Relaxed structures: Pm-3m LaAlO3(110) on Ia-3 Dy2O3(110)

4 cells of LaAlO3(110) on 1 of Dy2O3(110), with [1-1-2] along [1-1-1]; the film is strained by −1.0% and −1.0% in the plane and +0.6% along its normal. The learned potential PET-MAD placed the film on the substrate, for up to three pairs of terminations. DFT then relaxed up to 6 Å on each side of the interface, with the rest of the substrate held and the rest of the film rigid, and the same atoms of each slab alone.

The strained slab of Pm-3m LaAlO3(110) alone (28 Al, 28 La and 84 O atoms), relaxed in r2SCAN+rVV10:
140
Lattice="9.1537 0 0 -3.0512 8.6302 0 0 0 32" pbc="T T F"
O 4.746 0.307 6.908
O 1.695 2.465 6.908
O -1.356 4.622 6.908
O 4.746 6.78 6.908
O 8.293 2.086 7.801
O 5.242 4.244 7.801
O 2.191 6.402 7.801
O -0.861 8.559 7.801
La 6.831 0.018 7.857
La 3.78 2.176 7.856
La 0.728 4.333 7.857
La 6.831 6.491 7.857
Al 0.842 1.258 7.987
Al 6.945 3.416 7.987
Al 3.894 5.574 7.988
Al 0.842 7.731 7.987
O 9.116 0.014 9.138
O 6.065 2.172 9.138
O 3.014 4.329 9.138
O -0.038 6.487 9.138
O 1.454 2.124 9.441
O 7.556 4.282 9.441
O 4.505 6.439 9.441
O 1.454 8.597 9.441
La 2.266 0.035 10.642
O 6.867 0.07 10.614
Al 5.331 1.134 10.614
O 3.816 2.228 10.614
La 8.368 2.193 10.642
Al 2.28 3.292 10.614
O 0.764 4.385 10.614
La 5.317 4.351 10.642
Al -0.771 5.449 10.614
O -2.287 6.543 10.614
La 2.266 6.508 10.642
Al 5.332 7.607 10.614
O 0.016 0.09 11.918
O 6.119 2.248 11.918
O 3.067 4.406 11.918
O 0.016 6.563 11.918
O 4.599 0.099 12.028
O 1.548 2.256 12.028
O -1.504 4.414 12.028
O 4.599 6.572 12.028
O 2.278 0.053 13.314
La 6.855 0.053 13.314
Al 0.753 1.132 13.314
O -0.773 2.211 13.314
La 3.804 2.211 13.314
Al 6.855 3.289 13.314
La 0.753 4.368 13.314
O 5.33 4.368 13.314
Al 3.804 5.447 13.314
La -2.298 6.526 13.314
O 2.278 6.526 13.314
Al 0.753 7.604 13.314
O -0.01 0.053 14.657
O 4.567 0.053 14.657
O 1.516 2.211 14.657
O 6.092 2.211 14.657
O -1.536 4.368 14.657
O 3.041 4.368 14.657
O -0.01 6.526 14.657
O 4.567 6.526 14.657
La 2.278 0.053 16
O 6.855 0.053 16
Al 5.33 1.132 16
La -0.773 2.211 16
O 3.804 2.211 16
Al 2.278 3.289 16
O 0.753 4.368 16
La 5.33 4.368 16
Al -0.773 5.447 16
O -2.298 6.526 16
La 2.278 6.526 16
Al 5.329 7.604 16
O -0.01 0.053 17.343
O 4.567 0.053 17.343
O 1.516 2.211 17.343
O 6.092 2.211 17.343
O -1.536 4.368 17.343
O 3.041 4.368 17.343
O -0.01 6.526 17.343
O 4.567 6.526 17.343
O 2.278 0.053 18.686
La 6.855 0.053 18.686
Al 0.753 1.132 18.686
O -0.773 2.211 18.686
La 3.804 2.211 18.686
Al 6.855 3.289 18.686
La 0.753 4.368 18.686
O 5.33 4.368 18.686
Al 3.804 5.447 18.686
La -2.298 6.526 18.686
O 2.278 6.526 18.686
Al 0.753 7.604 18.686
O 4.597 0.093 19.969
O 1.545 2.251 19.969
O -1.506 4.408 19.969
O 4.597 6.566 19.969
O 0.013 0.082 20.066
O 6.115 2.24 20.066
O 3.064 4.397 20.066
O 0.013 6.555 20.066
La 2.265 0.038 21.346
La 8.367 2.196 21.346
La 5.316 4.353 21.346
La 2.265 6.511 21.346
O 6.865 0.066 21.371
Al 5.332 1.135 21.376
O 3.813 2.224 21.371
Al 2.281 3.292 21.376
O 0.762 4.381 21.371
Al -0.77 5.45 21.376
O -2.289 6.539 21.371
Al 5.332 7.607 21.376
O 1.461 2.128 22.556
O 7.564 4.286 22.556
O 4.512 6.444 22.556
O 1.461 8.601 22.556
O 9.12 0.018 22.836
O 6.069 2.175 22.836
O 3.017 4.333 22.836
O -0.034 6.49 22.836
Al 0.84 1.254 24.008
Al 6.942 3.411 24.008
Al 3.891 5.569 24.008
Al 0.84 7.726 24.008
La 6.823 0.009 24.106
La 3.772 2.166 24.106
La 0.721 4.324 24.106
La 6.823 6.481 24.106
O 8.29 2.081 24.205
O 5.239 4.239 24.205
O 2.187 6.396 24.205
O -0.864 8.554 24.205
O 4.751 0.316 25.087
O 1.7 2.474 25.087
O -1.351 4.631 25.087
O 4.751 6.789 25.087

The interface (28 Al, 40 Dy, 28 La and 144 O atoms), relaxed in r2SCAN+rVV10:
240
Lattice="9.1537 0 0 -3.0512 8.6302 0 0 0 50.4" pbc="T T F"
O 0.855 4.252 6.528
O 3.824 2.335 6.59
Dy 4.31 0.214 6.715
O 6.643 5.915 6.746
O 2.444 6.97 6.787
Dy 1.538 2.22 6.895
Dy 4.603 6.518 6.924
O 2.265 0.017 7.137
O -0.663 1.954 7.098
Dy -1.241 4.162 7.073
Dy 1.72 5.336 8.24
O 5.243 0.812 8.539
O 4.033 5.219 8.517
O 5.244 7.819 8.477
Dy 4.401 2.991 8.629
Dy -1.712 7.254 8.553
O 2.08 3.1 8.814
O 6.592 3.377 8.774
O -0.466 5.39 8.775
Dy 7.465 1.255 8.88
O -0.734 8.53 10.19
O 2.052 6.427 10.265
Dy 4.372 6.618 10.309
Dy 4.572 0 10.541
O -0.462 2.306 10.454
Dy -1.512 4.323 10.529
O 6.577 6.33 10.593
Dy 1.731 2.022 10.757
O 4.048 2.21 10.757
O 6.841 0.073 10.852
O 6.577 3.229 12.23
O 4.048 5.572 12.24
Dy -1.329 7.412 12.154
O -0.475 5.248 12.318
Dy 7.825 1.357 12.395
Dy 1.722 5.672 12.395
O 2.054 3.459 12.471
O 0.852 7.831 12.55
O 0.852 0.805 12.56
Dy 4.38 3.375 12.636
O 3.904 8.624 13.944
Dy 7.432 4.454 14.023
O -2.324 6.708 14.032
O 3.779 1.839 14.175
Dy 1.526 2.158 14.263
Dy 4.577 6.473 14.263
O -0.727 2.476 14.352
O 2.324 6.237 14.495
Dy 1.722 8.491 14.504
O 5.25 4.321 14.583
Dy 7.825 0.94 15.891
O 2.199 3.51 15.967
O -0.852 5.114 15.977
O 0.997 0.856 16.055
Dy 4.38 2.958 16.132
Dy -1.722 7.273 16.132
O 0.475 7.698 16.208
O 5.628 1.086 16.297
O 5.106 7.374 16.287
Dy 1.329 5.533 16.373
O 5.375 4.233 17.681
O 8.157 2.112 17.769
Dy 1.329 2.297 17.759
O 2.577 6.612 17.912
Dy 4.577 0 18
Dy -1.526 4.315 18
O 3.526 2.018 18.089
Dy 4.774 6.334 18.241
O -2.054 6.518 18.232
O 0.727 4.397 18.32
Dy 4.773 3.097 19.63
O 1.01 1.262 19.718
O 0.461 7.535 19.701
O 5.626 0.926 19.812
Dy 7.827 1.351 19.831
Dy 1.725 5.665 19.877
O 5.102 7.775 19.939
O 6.966 3.515 20.019
O 3.899 5.128 20.028
Dy -1.749 7.7 20.067
O 3.711 2.34 21.435
Dy 4.342 0.123 21.5
O 0.87 4.293 21.49
O 6.803 6.151 21.624
Dy 1.511 2.15 21.79
Dy 4.524 6.429 21.802
O 2.297 6.807 21.824
O 8.456 1.848 21.912
Dy -1.357 4.152 22.014
O 2.173 0 22.062
O 3.893 5.013 23.246
O 6.546 3.169 23.412
Dy 1.718 5.208 23.363
Dy -1.747 7.258 23.435
O 5.116 0.719 23.531
Dy 4.403 2.952 23.488
Dy 7.225 1.069 23.551
O 5.267 7.684 23.721
O -0.596 5.433 23.865
O 2.019 2.963 23.952
O 1.539 5.37 25.585
O -1.598 7.458 25.636
O 7.468 0.999 25.689
O 4.475 3.022 25.715
La -0.705 5.397 26.334
La 2.249 3.229 26.362
La 5.334 7.572 26.428
O 0.788 1.163 26.628
O 3.925 5.501 26.645
O 6.972 3.4 26.659
O 0.856 7.712 26.683
La 5.329 1.109 26.776
Al 5.291 4.237 26.83
Al 2.262 6.407 26.841
Al -0.826 8.566 26.849
Al 8.318 2.101 26.855
O 0.106 3.345 27.845
O 6.19 5.545 27.826
O 3.068 1.248 27.856
O 3.177 7.643 27.855
O 7.673 1.223 28.25
O 1.602 5.521 28.217
O -1.436 7.69 28.248
O 4.709 3.349 28.262
Al 6.887 0.015 29.402
O 5.298 1.035 29.366
La 0.78 1.111 29.43
Al 3.808 2.196 29.399
Al 0.78 4.338 29.361
O -0.775 5.381 29.425
La 3.832 5.42 29.42
Al -2.28 6.496 29.352
O 5.346 7.569 29.423
O 2.298 3.262 29.452
La 6.902 3.303 29.451
La 0.749 7.541 29.465
O 3.021 1.05 30.68
O -0.019 3.205 30.679
O 6.065 5.369 30.67
O 3.03 7.523 30.682
O 7.58 1.058 30.818
O 4.566 3.185 30.824
O 1.49 5.381 30.806
O -1.546 7.513 30.814
Al 2.295 0.019 32.093
O 0.769 1.097 32.093
La 5.346 1.097 32.093
Al -0.756 2.176 32.093
La 2.295 3.255 32.093
O 6.872 3.255 32.093
Al 5.346 4.334 32.093
La -0.756 5.413 32.093
O 3.821 5.413 32.093
Al 2.295 6.491 32.093
O 0.769 7.57 32.093
La 5.346 7.57 32.093
O 3.058 1.097 33.436
O 7.635 1.097 33.436
O 0.007 3.255 33.436
O 4.583 3.255 33.436
O 1.532 5.413 33.436
O 6.109 5.413 33.436
O -1.519 7.57 33.436
O 3.058 7.57 33.436
Al 6.872 0.019 34.779
La 0.769 1.097 34.779
O 5.346 1.097 34.779
Al 3.821 2.176 34.779
O 2.295 3.255 34.779
La 6.872 3.255 34.779
Al 0.769 4.334 34.779
O -0.756 5.413 34.779
La 3.821 5.413 34.779
Al -2.282 6.491 34.779
La 0.769 7.57 34.779
O 5.346 7.57 34.779
O 3.058 1.097 36.122
O 7.635 1.097 36.122
O 0.007 3.255 36.122
O 4.583 3.255 36.122
O 1.532 5.413 36.122
O 6.109 5.413 36.122
O -1.519 7.57 36.122
O 3.058 7.57 36.122
Al 2.295 0.019 37.465
O 0.769 1.097 37.465
La 5.346 1.097 37.465
Al -0.756 2.176 37.465
La 2.295 3.255 37.465
O 6.872 3.255 37.465
Al 5.346 4.334 37.465
La -0.756 5.413 37.465
O 3.821 5.413 37.465
Al 2.295 6.491 37.465
O 0.769 7.57 37.465
La 5.346 7.57 37.465
O 7.607 1.056 38.749
O 4.556 3.213 38.749
O 1.505 5.371 38.749
O -1.547 7.529 38.749
O 3.038 1.066 38.845
O -0.013 3.224 38.845
O 6.09 5.381 38.845
O 3.038 7.539 38.845
La 0.779 1.115 40.125
La 6.881 3.273 40.125
La 3.83 5.43 40.125
La 0.779 7.588 40.125
Al 6.87 0.015 40.155
O 5.337 1.084 40.151
Al 3.819 2.173 40.155
O 2.286 3.242 40.151
Al 0.768 4.33 40.155
O -0.765 5.399 40.151
Al -2.284 6.488 40.155
O 5.337 7.557 40.151
O 7.694 1.176 41.336
O 4.643 3.334 41.336
O 1.592 5.491 41.336
O -1.46 7.649 41.336
O 3.083 1.132 41.615
O 0.032 3.289 41.615
O 6.135 5.447 41.615
O 3.083 7.604 41.615
Al 8.312 2.053 42.787
Al 5.26 4.211 42.787
Al 2.209 6.369 42.787
Al -0.842 8.526 42.787
La 5.377 1.142 42.885
La 2.326 3.3 42.885
La -0.725 5.457 42.885
La 5.377 7.615 42.885
O 0.861 1.226 42.984
O 6.964 3.384 42.984
O 3.913 5.541 42.984
O 0.861 7.699 42.984
O 7.448 0.836 43.866
O 4.397 2.993 43.866
O 1.346 5.151 43.866
O -1.706 7.309 43.866
